Relaxed structures: Fm-3m Pt(111) on C2/c GdNbO4(110)

14 cells of Pt(111) on 3 of GdNbO4(110), with [2-1-1] along [1-1-2]; the film is strained by +1.0% and −1.4% in the plane and +0.5% along its normal. The learned potential PET-MAD placed the film on the substrate, for up to three pairs of terminations. DFT then relaxed up to 6 Å on each side of the interface, with the rest of the substrate held and the rest of the film rigid, and the same atoms of each slab alone.

The interface (Gd24Nb24O96Pt84), relaxed in r2SCAN+rVV10:
228
Lattice="-7.4436 6.1138 0 -7.8414 -6.1138 0 0 0 44.8" pbc="T T F"
O -11.292 -0.032 6.561
O -6.197 -0.032 6.561
O -1.101 -0.032 6.561
Gd -12.741 -1.77 7.028
Gd -7.646 -1.77 7.028
Gd -2.551 -1.77 7.028
O -6.821 -3.855 7.138
O -9.169 2.259 7.138
O -4.074 2.259 7.138
O -9.285 -3.276 7.472
O -11.634 2.837 7.472
O -6.539 2.837 7.472
Nb -7.978 -5.205 7.809
Nb -10.327 0.909 7.809
Nb -5.232 0.909 7.809
O -14.074 -0.415 8.138
O -8.979 -0.415 8.138
O -3.884 -0.415 8.138
O -11.627 -1.724 8.813
O -6.532 -1.724 8.813
O -8.88 4.39 8.813
Nb -10.422 -3.182 8.983
Nb -5.327 -3.182 8.983
Nb -7.676 2.932 8.983
O -9.086 -5.058 9.398
O -11.434 1.056 9.398
O -6.339 1.056 9.398
O -6.493 -4.421 9.855
O -8.841 1.692 9.855
O -3.746 1.692 9.855
O -9.238 -2.451 10.208
O -4.143 -2.451 10.208
O -6.491 3.663 10.208
Gd -13.03 -0.452 10.255
Gd -7.935 -0.452 10.255
Gd -2.84 -0.452 10.255
Gd -8.106 -4.032 11.457
O -11.898 -2.061 11.492
O -6.803 -2.061 11.492
Gd -10.454 2.081 11.457
Gd -5.359 2.081 11.457
O -9.152 4.053 11.492
O -14.613 -0.102 11.889
O -9.518 -0.102 11.889
O -4.423 -0.102 11.889
O -12.065 0.532 12.195
O -6.97 0.533 12.195
O -1.875 0.532 12.195
Nb -10.668 -1.406 12.703
Nb -5.573 -1.406 12.703
Nb -7.922 4.708 12.703
O -9.475 -2.799 12.964
O -4.38 -2.799 12.964
O -6.728 3.314 12.964
O -6.966 -4.013 13.461
O -9.314 2.101 13.461
O -4.219 2.101 13.461
Nb -13.216 0.708 13.722
Nb -8.121 0.708 13.722
Nb -3.026 0.708 13.722
O -11.819 -1.231 14.23
O -6.724 -1.231 14.23
O -1.629 -1.231 14.23
O -14.366 -0.596 14.536
O -9.271 -0.596 14.536
O -4.176 -0.596 14.536
Gd -8.32 -2.781 14.988
O -12.022 1.371 14.975
O -6.927 1.371 14.975
O -1.832 1.371 14.975
Gd -10.668 3.333 14.988
Gd -5.573 3.333 14.988
O -7.165 -4.375 16.234
Gd -10.867 -0.223 16.221
Gd -5.772 -0.223 16.221
Gd -0.677 -0.223 16.221
O -9.513 1.738 16.234
O -4.418 1.738 16.234
O -9.915 -2.408 16.672
O -4.82 -2.408 16.672
O -7.169 3.706 16.672
O -12.463 -1.773 16.979
O -7.368 -1.773 16.979
O -9.716 4.34 16.979
Nb -5.971 -3.712 17.486
Nb -8.32 2.402 17.486
Nb -3.225 2.402 17.486
O -12.221 1.009 17.748
O -7.126 1.009 17.748
O -2.031 1.009 17.748
O -14.807 -0.205 18.244
O -9.712 -0.205 18.244
O -4.617 -0.205 18.244
Nb -8.519 -1.598 18.506
Nb -3.424 -1.598 18.506
Nb -5.772 4.516 18.506
O -7.122 -3.537 19.014
O -9.47 2.577 19.014
O -4.375 2.577 19.014
O -9.669 -2.902 19.32
O -4.574 -2.902 19.32
O -6.923 3.212 19.32
O -7.321 -0.94 19.748
Gd -8.721 -5.084 19.773
O -12.427 -0.933 19.756
O -2.225 -0.94 19.753
Gd -11.069 1.028 19.77
Gd -5.977 1.023 19.765
Gd -11.27 -2.533 20.985
Gd -6.158 -2.543 20.991
O -9.947 -0.563 21.039
O -4.83 -0.58 21.014
Gd -8.502 3.574 21.001
O -7.21 5.554 21.068
O -12.706 1.395 21.396
O -7.624 1.406 21.37
O -2.501 1.416 21.396
O -7.788 -4.032 21.816
O -5.044 2.049 21.788
O -10.144 2.077 21.809
Nb -3.631 0.13 22.248
Nb -8.723 0.132 22.267
Nb -13.838 0.154 22.291
O -12.725 -1.351 22.514
O -7.581 -1.343 22.469
O -2.478 -1.334 22.494
O -10.201 -2.564 23.072
O -5.065 -2.606 23.112
O -7.383 3.526 23.15
Nb -8.907 -3.906 23.372
Nb -6.111 2.133 23.379
Nb -11.209 2.161 23.391
O -9.916 0.329 23.74
O -4.817 0.288 23.703
O -7.564 -5.718 23.767
O -12.41 0.85 24.014
O -7.32 0.824 23.953
O -2.231 0.884 24.004
Gd -11.471 -1.217 24.338
Gd -6.359 -1.234 24.343
Gd -8.691 4.927 24.335
O -8.032 -2.915 24.749
O -5.017 2.852 24.748
O -10.196 3.05 24.731
Pt -4.906 2.142 26.744
Pt -8.303 -2.357 26.774
Pt -10.309 2.936 26.793
Pt -5.564 -2.726 26.939
Pt -3.879 -0.538 26.906
Pt -9.291 0.337 26.898
Pt -12.034 0.771 26.888
Pt -2.202 1.618 26.95
Pt -7.268 -4.931 26.96
Pt -10.996 -1.843 27.03
Pt -6.596 -0.079 26.996
Pt -7.593 2.535 26.979
Pt -5.903 4.759 26.951
Pt -8.595 5.172 27.1
Pt -5.084 0.609 29.145
Pt -10.514 1.413 29.147
Pt -5.783 -4.284 29.234
Pt -8.504 -3.857 29.214
Pt -4.068 -2.075 29.183
Pt -6.774 -1.677 29.202
Pt -9.442 -1.25 29.166
Pt -12.208 -0.753 29.247
Pt -7.815 0.953 29.245
Pt -3.387 2.711 29.221
Pt -6.097 3.176 29.221
Pt -8.829 3.549 29.246
Pt -2.403 0.103 29.274
Pt -7.093 5.773 29.308
Pt -5.303 -1.02 31.442
Pt -10.71 -0.168 31.447
Pt -11.732 2.457 31.439
Pt -7.009 -3.222 31.465
Pt -9.728 -2.782 31.458
Pt -2.601 -1.484 31.471
Pt -8.013 -0.625 31.464
Pt -13.439 0.272 31.501
Pt -0.896 0.712 31.506
Pt -3.619 1.155 31.479
Pt -6.317 1.574 31.461
Pt -9.039 1.997 31.481
Pt -4.607 3.768 31.463
Pt -7.332 4.184 31.5
Pt -7.259 -4.815 33.713
Pt -5.55 -2.631 33.713
Pt -8.265 -2.195 33.713
Pt -10.981 -1.758 33.713
Pt -3.841 -0.448 33.713
Pt -6.557 -0.011 33.713
Pt -9.272 0.425 33.713
Pt -11.987 0.862 33.713
Pt -2.133 1.736 33.713
Pt -4.848 2.172 33.713
Pt -7.563 2.609 33.713
Pt -10.278 3.046 33.713
Pt -5.854 4.793 33.713
Pt -8.57 5.229 33.713
Pt -5.781 -4.23 35.972
Pt -8.496 -3.794 35.972
Pt -4.072 -2.047 35.972
Pt -6.788 -1.61 35.972
Pt -9.503 -1.174 35.972
Pt -12.218 -0.737 35.972
Pt -2.364 0.137 35.972
Pt -5.079 0.573 35.972
Pt -7.794 1.01 35.972
Pt -10.509 1.447 35.972
Pt -3.37 2.757 35.972
Pt -6.086 3.193 35.972
Pt -8.801 3.63 35.972
Pt -7.092 5.814 35.972
Pt -7.02 -3.214 38.269
Pt -9.735 -2.777 38.269
Pt -2.596 -1.467 38.269
Pt -5.311 -1.03 38.269
Pt -8.026 -0.594 38.269
Pt -10.741 -0.157 38.269
Pt -13.457 0.28 38.269
Pt -0.887 0.717 38.269
Pt -3.602 1.153 38.269
Pt -6.317 1.59 38.269
Pt -9.033 2.027 38.269
Pt -11.748 2.463 38.269
Pt -4.609 3.774 38.269
Pt -7.324 4.21 38.269

The strained slab of Fm-3m Pt(111) alone (Pt84), relaxed in r2SCAN+rVV10:
84
Lattice="-7.4436 6.1138 0 -7.8414 -6.1138 0 0 0 25.6" pbc="T T F"
Pt -7.147 -4.827 7.154
Pt -9.863 -4.39 7.154
Pt -5.439 -2.643 7.154
Pt -8.154 -2.207 7.154
Pt -10.869 -1.77 7.154
Pt -13.584 -1.333 7.154
Pt -3.73 -0.46 7.154
Pt -6.445 -0.023 7.154
Pt -9.161 0.414 7.154
Pt -11.876 0.85 7.154
Pt -4.737 2.16 7.154
Pt -7.452 2.597 7.154
Pt -10.167 3.034 7.154
Pt -8.458 5.217 7.154
Pt -5.673 -4.248 9.441
Pt -8.389 -3.811 9.441
Pt -11.104 -3.374 9.441
Pt -3.965 -2.064 9.441
Pt -6.68 -1.628 9.441
Pt -9.395 -1.191 9.441
Pt -12.11 -0.754 9.441
Pt -14.826 -0.318 9.441
Pt -2.256 0.119 9.441
Pt -4.971 0.556 9.441
Pt -7.687 0.993 9.441
Pt -10.402 1.429 9.441
Pt -5.978 3.176 9.441
Pt -8.693 3.613 9.441
Pt -8.623 -5.401 11.688
Pt -6.914 -3.217 11.688
Pt -9.629 -2.78 11.688
Pt -12.345 -2.344 11.688
Pt -2.49 -1.47 11.688
Pt -5.206 -1.034 11.688
Pt -7.921 -0.597 11.688
Pt -10.636 -0.16 11.688
Pt -13.351 0.277 11.688
Pt -3.497 1.15 11.688
Pt -6.212 1.587 11.688
Pt -8.927 2.023 11.688
Pt -11.643 2.46 11.688
Pt -7.219 4.207 11.688
Pt -7.148 -4.812 13.928
Pt -9.863 -4.375 13.928
Pt -5.439 -2.628 13.928
Pt -8.154 -2.191 13.928
Pt -10.87 -1.755 13.928
Pt -13.585 -1.318 13.928
Pt -3.73 -0.445 13.928
Pt -6.446 -0.008 13.928
Pt -9.161 0.429 13.928
Pt -11.876 0.866 13.928
Pt -4.737 2.176 13.928
Pt -7.452 2.612 13.928
Pt -10.167 3.049 13.928
Pt -8.459 5.232 13.928
Pt -5.67 -4.227 16.186
Pt -8.385 -3.79 16.186
Pt -11.101 -3.354 16.186
Pt -3.961 -2.044 16.186
Pt -6.677 -1.607 16.186
Pt -9.392 -1.17 16.186
Pt -12.107 -0.734 16.186
Pt -14.822 -0.297 16.186
Pt -2.253 0.14 16.186
Pt -4.968 0.576 16.186
Pt -7.683 1.013 16.186
Pt -10.399 1.45 16.186
Pt -5.974 3.197 16.186
Pt -8.69 3.633 16.186
Pt -8.617 -5.394 18.484
Pt -6.909 -3.211 18.484
Pt -9.624 -2.774 18.484
Pt -12.339 -2.337 18.484
Pt -2.485 -1.464 18.484
Pt -5.2 -1.027 18.484
Pt -7.915 -0.59 18.484
Pt -10.63 -0.154 18.484
Pt -13.346 0.283 18.484
Pt -3.491 1.157 18.484
Pt -6.206 1.593 18.484
Pt -8.922 2.03 18.484
Pt -11.637 2.467 18.484
Pt -7.213 4.213 18.484
